Relaxed structures: R-3m CuAlO2(01-12) on Pm-3m SrTiO3(110)

4 cells of CuAlO2(01-12) on 3 of SrTiO3(110), with [2-1-10] along [1-10]; the film is strained by −0.5% and −2.6% in the plane and +1.0% along its normal. The learned potential PET-MAD placed the film on the substrate, for up to three pairs of terminations. DFT then relaxed up to 6 Å on each side of the interface, with the rest of the substrate held and the rest of the film rigid, and the same atoms of each slab alone.

The interface (32 Al, 32 Cu, 127 O, 21 Sr and 21 Ti atoms), relaxed in r2SCAN+rVV10:
233
Lattice="0 5.5182 0 -11.7059 0 0 0 0 51.2" pbc="T T F"
O -9.752 4.438 6.653
O -5.85 4.438 6.653
O -1.948 4.438 6.653
O -11.704 2.602 7.559
O -7.802 2.602 7.559
O -3.9 2.602 7.559
Sr -11.704 0.075 7.735
Sr -7.802 0.075 7.735
Sr -3.901 0.075 7.735
Ti -9.754 3.034 7.682
Ti -5.852 3.034 7.682
Ti -1.95 3.034 7.682
O -9.754 1.203 8.972
O -5.852 1.203 8.972
O -1.95 1.203 8.972
O -9.755 3.964 9.232
O -5.854 3.964 9.232
O -1.952 3.964 9.232
Ti -9.753 0.065 10.459
Ti -5.851 0.065 10.459
Ti -1.949 0.065 10.459
Sr -11.705 2.793 10.505
Sr -7.803 2.793 10.505
Sr -3.901 2.793 10.505
O -7.804 5.502 10.467
O -3.902 5.502 10.467
O 0 5.502 10.467
O -9.755 1.38 11.852
O -5.853 1.38 11.852
O -1.951 1.38 11.852
O -9.755 4.139 11.852
O -5.853 4.139 11.852
O -1.951 4.139 11.852
Sr -7.804 0 13.231
Sr -3.902 0 13.231
Sr 0 0 13.231
Ti -9.755 2.759 13.231
O -7.804 2.759 13.231
Ti -5.853 2.759 13.231
O -3.902 2.759 13.231
Ti -1.951 2.759 13.231
O 0 2.759 13.231
O -9.755 1.38 14.611
O -5.853 1.38 14.611
O -1.951 1.38 14.611
O -9.755 4.139 14.611
O -5.853 4.139 14.611
O -1.951 4.139 14.611
Ti -9.755 0 15.99
O -7.804 0 15.99
Ti -5.853 0 15.99
O -3.902 0 15.99
Ti -1.951 0 15.99
O 0 0 15.99
Sr -7.804 2.759 15.99
Sr -3.902 2.759 15.99
Sr 0 2.759 15.99
O -9.755 1.38 17.37
O -5.853 1.38 17.37
O -1.951 1.38 17.37
O -9.755 4.139 17.37
O -5.853 4.139 17.37
O -1.951 4.139 17.37
Sr -7.804 0 18.75
Sr -3.902 0 18.75
Sr 0 0 18.75
Ti -9.755 2.759 18.75
O -7.804 2.759 18.75
Ti -5.853 2.759 18.75
O -3.902 2.759 18.75
Ti -1.951 2.759 18.75
O 0 2.759 18.75
O -5.86 4.156 20.048
O -1.951 4.144 20.086
O -9.751 4.174 20.08
O -9.774 1.427 20.249
O -5.867 1.393 20.155
O -1.915 1.4 20.207
Sr -3.907 2.737 21.433
Ti -9.784 0.024 21.538
Ti -5.88 0.016 21.48
O -3.882 0.004 21.454
Ti -1.928 0.014 21.524
Sr -7.775 2.758 21.464
Sr -0.029 2.756 21.525
O -11.702 5.413 21.488
O -7.828 5.477 21.501
O -9.721 3.933 22.744
O -5.792 3.902 22.666
O -2.03 3.895 22.754
O -5.889 1.125 22.953
O -1.842 1.105 23.089
O -9.85 1.093 23.177
Sr -3.963 5.495 24.012
O -7.78 2.563 24.105
O -3.92 2.366 24.233
Ti -9.73 2.872 24.176
Ti -5.836 2.881 24.212
O -0.004 2.797 24.282
Ti -2.016 2.867 24.265
Sr -7.738 5.478 24.257
Sr -0.096 5.465 24.577
O -5.642 4.269 25.235
O -2.482 4.249 25.313
O -9.486 4.077 25.541
O -1.396 2.554 26.726
O -7.384 5.496 26.749
O -7.29 2.679 26.887
O -1.261 5.474 26.96
Al -2.429 4.049 27.184
Al -8.469 4.057 27.205
Cu -5.525 5.428 27.226
Cu -11.346 2.59 27.351
Cu -5.499 2.656 27.362
Al -8.24 1.321 27.547
Al -2.387 1.274 27.485
Cu -11.299 5.485 27.628
O -3.661 5.443 27.706
O -3.659 2.658 27.758
O -9.565 2.637 27.875
O -9.518 5.473 27.93
O -2.086 4.041 29.155
O -7.944 4.054 29.213
O -7.908 1.301 29.325
O -2.076 1.293 29.272
Al -9.087 2.694 29.747
Al -3.245 2.687 29.695
Cu -0.325 4.04 29.746
Cu -6.169 4.053 29.695
Al -3.237 5.409 29.697
Cu -6.128 1.291 29.758
Cu -0.301 1.304 29.809
Al -9.068 5.418 29.762
O -4.364 1.287 30.234
O -4.392 4.052 30.226
O -10.228 1.297 30.283
O -10.253 4.054 30.276
O -8.604 2.679 31.6
O -2.755 2.678 31.574
O -8.604 5.426 31.603
O -2.753 5.422 31.574
Al -9.755 1.293 32.115
Al -3.902 1.293 32.115
Cu -6.827 2.67 32.113
Cu -0.975 2.67 32.113
Al -9.755 4.052 32.115
Al -3.902 4.052 32.115
Cu -6.827 5.429 32.113
Cu -0.975 5.429 32.113
O -10.909 2.681 32.646
O -5.056 2.681 32.646
O -10.909 5.44 32.646
O -5.056 5.44 32.646
O -9.28 1.286 33.967
O -3.427 1.286 33.967
O -9.28 4.045 33.967
O -3.427 4.045 33.967
Cu -7.507 1.291 34.494
Cu -1.654 1.291 34.494
Al -10.435 2.673 34.497
Al -4.582 2.673 34.497
Cu -7.507 4.05 34.494
Cu -1.654 4.05 34.494
Al -10.435 5.432 34.497
Al -4.582 5.432 34.497
O -11.589 1.301 35.028
O -5.736 1.301 35.028
O -11.589 4.06 35.028
O -5.736 4.06 35.028
O -9.96 2.666 36.348
O -4.107 2.666 36.348
O -9.96 5.425 36.348
O -4.107 5.425 36.348
Al -11.115 1.293 36.878
Al -5.262 1.293 36.878
Cu -8.187 2.67 36.876
Cu -2.334 2.67 36.876
Al -11.115 4.052 36.878
Al -5.262 4.052 36.878
Cu -8.187 5.429 36.876
Cu -2.334 5.429 36.876
O -6.416 2.681 37.409
O -0.563 2.681 37.409
O -6.416 5.44 37.409
O -0.563 5.44 37.409
O -10.64 1.286 38.73
O -4.787 1.286 38.73
O -10.64 4.045 38.73
O -4.787 4.045 38.73
Cu -8.867 1.291 39.258
Cu -3.014 1.291 39.258
Al -5.941 2.673 39.26
Al -0.088 2.673 39.26
Cu -8.867 4.05 39.258
Cu -3.014 4.05 39.258
Al -5.941 5.432 39.26
Al -0.088 5.432 39.26
O -7.09 1.293 39.784
O -1.237 1.293 39.784
O -7.09 4.053 39.784
O -1.237 4.053 39.784
O -11.325 2.672 41.125
O -5.473 2.672 41.125
O -11.325 5.431 41.125
O -5.473 5.431 41.125
Al -6.614 1.293 41.646
Al -0.761 1.293 41.646
Cu -9.557 2.669 41.621
Cu -3.704 2.669 41.621
Al -6.614 4.052 41.646
Al -0.761 4.052 41.646
Cu -9.557 5.428 41.621
Cu -3.704 5.428 41.621
O -7.78 2.672 42.11
O -1.927 2.672 42.11
O -7.78 5.431 42.11
O -1.927 5.431 42.11
O -6.219 1.292 43.591
O -0.366 1.292 43.591
O -6.219 4.051 43.591
O -0.366 4.051 43.591
Al -7.503 2.672 43.949
Al -1.65 2.672 43.949
Al -7.503 5.431 43.949
Al -1.65 5.431 43.949
Cu -10.258 1.289 44.037
Cu -4.405 1.289 44.037
Cu -10.258 4.048 44.037
Cu -4.405 4.048 44.037
O -8.481 1.292 44.54
O -2.628 1.292 44.54
O -8.481 4.051 44.54
O -2.628 4.051 44.54

The strained slab of R-3m CuAlO2(01-12) alone (32 Al, 32 Cu and 64 O atoms), relaxed in r2SCAN+rVV10:
128
Lattice="0 5.5182 0 -11.7059 0 0 0 0 30.72" pbc="T T F"
O -7.26 2.664 6.509
O -1.407 2.664 6.509
O -7.26 5.423 6.508
O -1.407 5.423 6.508
Cu -11.342 2.663 7.031
Cu -5.488 2.664 7.031
Cu -11.341 5.423 7.031
Cu -5.489 5.423 7.031
Al -8.235 1.284 7.103
Al -2.382 1.284 7.103
Al -8.235 4.043 7.103
Al -2.382 4.044 7.103
O -9.524 2.664 7.46
O -3.67 2.664 7.46
O -9.524 5.423 7.46
O -3.671 5.423 7.46
O -7.954 1.284 8.931
O -2.101 1.284 8.931
O -7.954 4.044 8.93
O -2.1 4.044 8.93
Cu -6.176 1.285 9.428
Cu -0.323 1.284 9.427
Al -9.12 2.664 9.397
Al -3.267 2.664 9.397
Cu -6.177 4.044 9.428
Cu -0.324 4.044 9.428
Al -9.121 5.423 9.397
Al -3.268 5.423 9.397
O -10.259 1.285 9.921
O -4.406 1.285 9.921
O -10.259 4.044 9.921
O -4.406 4.044 9.921
O -8.636 2.664 11.257
O -2.783 2.664 11.257
O -8.636 5.423 11.257
O -2.783 5.423 11.257
Al -9.784 1.286 11.787
Al -3.931 1.286 11.787
Cu -6.857 2.663 11.784
Cu -1.004 2.663 11.784
Al -9.784 4.045 11.787
Al -3.931 4.045 11.787
Cu -6.857 5.422 11.784
Cu -1.004 5.422 11.784
O -10.938 2.673 12.318
O -5.085 2.673 12.318
O -10.938 5.433 12.318
O -5.085 5.433 12.318
O -9.309 1.279 13.638
O -3.456 1.279 13.638
O -9.309 4.038 13.638
O -3.456 4.038 13.638
Cu -7.536 1.284 14.166
Cu -1.683 1.284 14.166
Al -10.464 2.665 14.168
Al -4.611 2.665 14.168
Cu -7.536 4.043 14.166
Cu -1.683 4.043 14.166
Al -10.464 5.425 14.168
Al -4.611 5.425 14.168
O -11.618 1.294 14.699
O -5.765 1.294 14.699
O -11.618 4.053 14.699
O -5.765 4.053 14.699
O -9.989 2.659 16.02
O -4.136 2.659 16.02
O -9.989 5.418 16.02
O -4.136 5.418 16.02
Cu -8.216 2.663 16.548
Cu -2.363 2.663 16.548
Cu -8.216 5.422 16.548
Cu -2.363 5.422 16.548
Al -11.144 1.286 16.55
Al -5.291 1.286 16.55
Al -11.144 4.045 16.55
Al -5.291 4.045 16.55
O -6.445 2.673 17.081
O -0.592 2.673 17.081
O -6.445 5.433 17.081
O -0.592 5.433 17.081
O -10.669 1.279 18.402
O -4.816 1.279 18.402
O -10.669 4.038 18.402
O -4.816 4.038 18.402
Cu -8.896 1.284 18.93
Cu -3.043 1.284 18.93
Al -5.971 2.665 18.932
Al -0.118 2.665 18.932
Cu -8.896 4.043 18.93
Cu -3.043 4.043 18.93
Al -5.971 5.425 18.932
Al -0.118 5.425 18.932
O -7.119 1.286 19.456
O -1.266 1.286 19.456
O -7.119 4.045 19.456
O -1.266 4.045 19.456
O -11.355 2.664 20.797
O -5.502 2.664 20.797
O -11.355 5.423 20.797
O -5.502 5.423 20.797
Al -6.644 1.286 21.318
Al -0.79 1.286 21.318
Cu -9.586 2.662 21.293
Cu -3.734 2.662 21.293
Al -6.644 4.045 21.318
Al -0.79 4.045 21.318
Cu -9.586 5.421 21.293
Cu -3.734 5.421 21.293
O -7.809 2.665 21.782
O -1.956 2.665 21.782
O -7.809 5.424 21.782
O -1.956 5.424 21.782
O -6.248 1.284 23.263
O -0.395 1.284 23.263
O -6.248 4.043 23.263
O -0.395 4.043 23.263
Al -7.532 2.665 23.621
Al -1.679 2.665 23.621
Al -7.532 5.424 23.621
Al -1.679 5.424 23.621
Cu -10.287 1.282 23.709
Cu -4.434 1.282 23.709
Cu -10.287 4.041 23.709
Cu -4.434 4.041 23.709
O -8.51 1.285 24.212
O -2.657 1.285 24.212
O -8.51 4.044 24.212
O -2.657 4.044 24.212
